Relaxed structures: F-43m ErNiSb(110) on Fd-3m La2Hf2O7(110)

3 cells of ErNiSb(110) on 1 of La2Hf2O7(110), with [1-1-2] along [1-10]; the film is strained by −0.9% and −0.9% in the plane and +0.7% along its normal. The learned potential PET-MAD placed the film on the substrate, for up to three pairs of terminations. DFT then relaxed up to 6 Å on each side of the interface, with the rest of the substrate held and the rest of the film rigid, and the same atoms of each slab alone.

The interface (30 Er, 20 Hf, 20 La, 30 Ni, 70 O and 30 Sb atoms), relaxed in r2SCAN+rVV10:
200
Lattice="7.5917 0 0 0 10.7363 0 0 0 56" pbc="T T F"
O 1.687 8.109 7.009
O 5.905 8.106 7.014
La 3.79 9.571 7.219
Hf 7.59 9.229 7.353
O 1.476 0.012 7.57
O 6.118 0.011 7.568
O 3.797 0.723 8.847
La 1.924 6.697 8.981
La 5.668 6.697 8.979
O 3.793 8.301 9.036
O 0 2.124 9.101
O 3.796 5.185 9.09
O 0.001 5.505 9.118
Hf 1.805 1.203 9.171
Hf 5.788 1.2 9.171
O 0.002 8.545 9.165
O 2.256 2.701 10.536
O 5.335 2.703 10.533
O 1.581 10.7 10.672
O 6.01 10.699 10.674
La 7.59 4.045 10.835
Hf 3.795 4.097 10.861
Hf 0 9.323 11.062
La 3.795 9.255 11.077
O 1.579 8.074 11.349
O 6.014 8.072 11.346
O 2.236 5.364 11.358
O 5.355 5.362 11.36
O 3.796 0 12.882
La 1.898 1.342 12.882
La 5.694 1.342 12.882
O 0 2.684 12.882
O 3.796 3.165 12.882
O 0 5.849 12.882
Hf 1.898 6.71 12.882
Hf 5.694 6.71 12.882
O 3.796 7.572 12.882
O 0 10.256 12.882
O 2.238 5.368 14.44
O 5.354 5.368 14.44
O 1.558 8.052 14.44
O 6.034 8.052 14.44
La 0 4.026 14.78
Hf 3.796 4.026 14.78
Hf 0 9.394 14.78
La 3.796 9.394 14.78
O 1.558 0 15.12
O 6.034 0 15.12
O 2.238 2.684 15.12
O 5.354 2.684 15.12
O 3.796 0.481 16.677
Hf 1.898 1.342 16.677
Hf 5.694 1.342 16.677
O 0 2.203 16.677
O 3.796 4.887 16.677
O 0 5.368 16.677
La 1.898 6.71 16.677
La 5.694 6.71 16.677
O 3.796 8.052 16.677
O 0 8.533 16.677
O 1.558 0 18.235
O 6.034 0 18.235
O 2.238 2.684 18.235
O 5.354 2.684 18.235
La 0 4.026 18.575
Hf 3.796 4.026 18.575
Hf 0 9.394 18.575
La 3.796 9.394 18.575
O 2.238 5.368 18.915
O 5.354 5.368 18.915
O 1.558 8.052 18.915
O 6.034 8.052 18.915
La 1.919 1.38 20.45
La 5.669 1.406 20.461
O 7.588 2.701 20.488
O 3.838 3.204 20.496
O 7.59 5.838 20.46
Hf 1.879 6.681 20.464
Hf 5.707 6.676 20.462
O 3.785 7.544 20.465
O 0.016 10.284 20.498
O 3.815 10.715 20.503
O 6.069 8.186 21.791
O 2.255 5.396 22.017
O 5.349 5.433 22.079
O 1.573 8.053 22.07
La 3.887 9.158 22.278
Hf 0.005 9.34 22.345
Hf 3.812 4.128 22.484
La 7.576 4.093 22.473
O 2.209 2.761 22.643
O 1.643 0.016 22.676
O 5.385 2.745 22.77
O 6.004 10.723 22.805
Hf 1.847 1.384 24.072
Hf 5.802 1.333 24.205
O 7.355 8.433 24.243
O 0.023 2.218 24.256
O 3.743 5.044 24.326
O 7.581 5.473 24.256
La 1.893 6.699 24.324
O 3.957 8.135 24.367
O 3.808 1.131 24.599
La 5.61 6.407 24.75
O 1.518 10.708 25.496
O 6.109 0.096 25.883
Hf 0.109 9.445 25.962
La 3.671 9.821 26.017
O 1.673 8.064 26.307
O 0.14 9.634 27.929
Sb 6.342 5.9 28.393
Er 6.419 0.536 28.469
Sb 1.317 2.334 28.474
Er 1.335 7.801 28.488
Er 3.797 4.092 28.64
Ni 6.266 8.477 28.591
Ni 3.729 1.393 28.83
Ni 1.228 4.969 28.78
Sb 3.91 9.478 28.962
Sb 5.095 2.288 30.813
Er 0.022 4.084 30.798
Ni 5.032 4.921 30.83
Sb 2.541 5.913 30.812
Er 2.492 0.54 30.913
Ni 7.536 1.348 30.863
Er 5.132 7.584 30.892
Sb 0.001 9.409 30.935
Ni 2.529 8.539 30.957
Er 6.333 0.502 33.09
Ni 3.801 1.399 33.103
Sb 1.256 2.304 33.088
Er 3.811 4.079 33.058
Ni 1.276 4.958 33.069
Sb 6.349 5.839 33.093
Er 1.286 7.641 33.114
Ni 6.345 8.544 33.114
Sb 3.809 9.434 33.1
Er 2.554 0.502 35.309
Ni 0.016 1.392 35.309
Sb 5.08 2.288 35.308
Er 0.023 4.081 35.309
Ni 5.078 4.97 35.309
Sb 2.55 5.866 35.308
Er 5.084 7.66 35.309
Ni 2.547 8.549 35.309
Sb 0.019 9.445 35.308
Er 6.35 0.502 37.535
Ni 3.812 1.392 37.535
Sb 1.284 2.288 37.533
Er 3.819 4.081 37.535
Ni 1.282 4.97 37.535
Sb 6.345 5.866 37.533
Er 1.288 7.66 37.535
Ni 6.343 8.549 37.535
Sb 3.815 9.445 37.533
Er 2.554 0.502 39.76
Ni 0.016 1.392 39.76
Sb 5.08 2.288 39.759
Er 0.023 4.081 39.76
Ni 5.078 4.97 39.76
Sb 2.55 5.866 39.759
Er 5.084 7.66 39.76
Ni 2.547 8.549 39.76
Sb 0.019 9.445 39.759
Er 6.35 0.502 41.985
Ni 3.812 1.392 41.985
Sb 1.284 2.288 41.984
Er 3.819 4.081 41.985
Ni 1.282 4.97 41.985
Sb 6.345 5.866 41.984
Er 1.288 7.66 41.985
Ni 6.343 8.549 41.985
Sb 3.815 9.445 41.984
Er 2.554 0.502 44.211
Ni 0.016 1.392 44.211
Sb 5.08 2.288 44.21
Er 0.023 4.081 44.211
Ni 5.078 4.97 44.211
Sb 2.55 5.866 44.21
Er 5.084 7.66 44.211
Ni 2.547 8.549 44.211
Sb 0.019 9.445 44.21
Er 6.35 0.503 46.46
Ni 3.791 1.377 46.467
Sb 1.293 2.295 46.482
Er 3.819 4.082 46.46
Ni 1.26 4.956 46.467
Sb 6.354 5.874 46.482
Er 1.288 7.661 46.46
Ni 6.321 8.535 46.467
Sb 3.824 9.453 46.482
Ni 7.556 1.359 48.546
Ni 5.026 4.938 48.546
Ni 2.495 8.516 48.546
Er 2.593 0.531 48.751
Sb 5.121 2.321 48.799
Er 0.062 4.11 48.751
Sb 2.59 5.9 48.799
Er 5.123 7.688 48.751
Sb 0.06 9.479 48.799

The strained slab of F-43m ErNiSb(110) alone (30 Er, 30 Ni and 30 Sb atoms), relaxed in r2SCAN+rVV10:
90
Lattice="7.5917 0 0 0 10.7363 0 0 0 33.6" pbc="T T F"
Sb 1.119 2.04 6.72
Sb 6.18 5.619 6.72
Sb 3.65 9.198 6.72
Er 6.177 0.25 6.836
Er 3.647 3.829 6.836
Er 1.116 7.408 6.836
Ni 3.611 1.119 7.013
Ni 1.081 4.698 7.013
Ni 6.142 8.277 7.013
Er 2.38 0.247 9.023
Ni 7.388 1.101 9.039
Sb 4.918 2.043 9.025
Er 7.441 3.826 9.023
Ni 4.858 4.68 9.039
Sb 2.388 5.622 9.025
Er 4.91 7.404 9.023
Ni 2.327 8.259 9.039
Sb 7.449 9.201 9.025
Er 6.169 0.24 11.253
Ni 3.643 1.138 11.262
Sb 1.102 2.028 11.255
Er 3.638 3.819 11.253
Ni 1.113 4.716 11.262
Sb 6.163 5.606 11.255
Er 1.108 7.398 11.253
Ni 6.174 8.295 11.262
Sb 3.633 9.185 11.255
Er 2.379 0.246 13.474
Ni 7.434 1.135 13.474
Sb 4.906 2.031 13.473
Er 7.441 3.825 13.474
Ni 4.903 4.714 13.474
Sb 2.375 5.61 13.473
Er 4.91 7.403 13.474
Ni 2.373 8.293 13.474
Sb 7.436 9.188 13.473
Er 6.175 0.246 15.7
Ni 3.638 1.135 15.7
Sb 1.11 2.031 15.698
Er 3.645 3.825 15.7
Ni 1.107 4.714 15.7
Sb 6.171 5.61 15.698
Er 1.114 7.403 15.7
Ni 6.168 8.293 15.7
Sb 3.64 9.188 15.698
Er 2.379 0.246 17.925
Ni 7.434 1.135 17.925
Sb 4.906 2.031 17.924
Er 7.441 3.825 17.925
Ni 4.903 4.714 17.925
Sb 2.375 5.61 17.924
Er 4.91 7.403 17.925
Ni 2.373 8.293 17.925
Sb 7.436 9.188 17.924
Sb 1.11 2.031 20.149
Sb 6.171 5.61 20.149
Sb 3.64 9.188 20.149
Er 6.175 0.246 20.151
Ni 3.638 1.135 20.151
Er 3.645 3.825 20.151
Ni 1.107 4.714 20.151
Er 1.114 7.403 20.151
Ni 6.168 8.293 20.151
Er 2.379 0.246 22.376
Ni 7.434 1.135 22.376
Sb 4.906 2.031 22.375
Er 7.441 3.825 22.376
Ni 4.903 4.714 22.376
Sb 2.375 5.61 22.375
Er 4.91 7.403 22.376
Ni 2.373 8.293 22.376
Sb 7.436 9.188 22.375
Er 6.175 0.246 24.626
Ni 3.616 1.121 24.632
Sb 1.119 2.039 24.647
Er 3.644 3.825 24.626
Ni 1.085 4.699 24.632
Sb 6.18 5.617 24.647
Er 1.114 7.404 24.626
Ni 6.147 8.278 24.632
Sb 3.649 9.196 24.647
Ni 7.382 1.102 26.711
Ni 4.851 4.681 26.711
Ni 2.321 8.26 26.711
Er 2.419 0.274 26.916
Er 7.48 3.853 26.916
Er 4.949 7.432 26.916
Sb 4.946 2.064 26.964
Sb 2.416 5.643 26.964
Sb 7.477 9.222 26.964
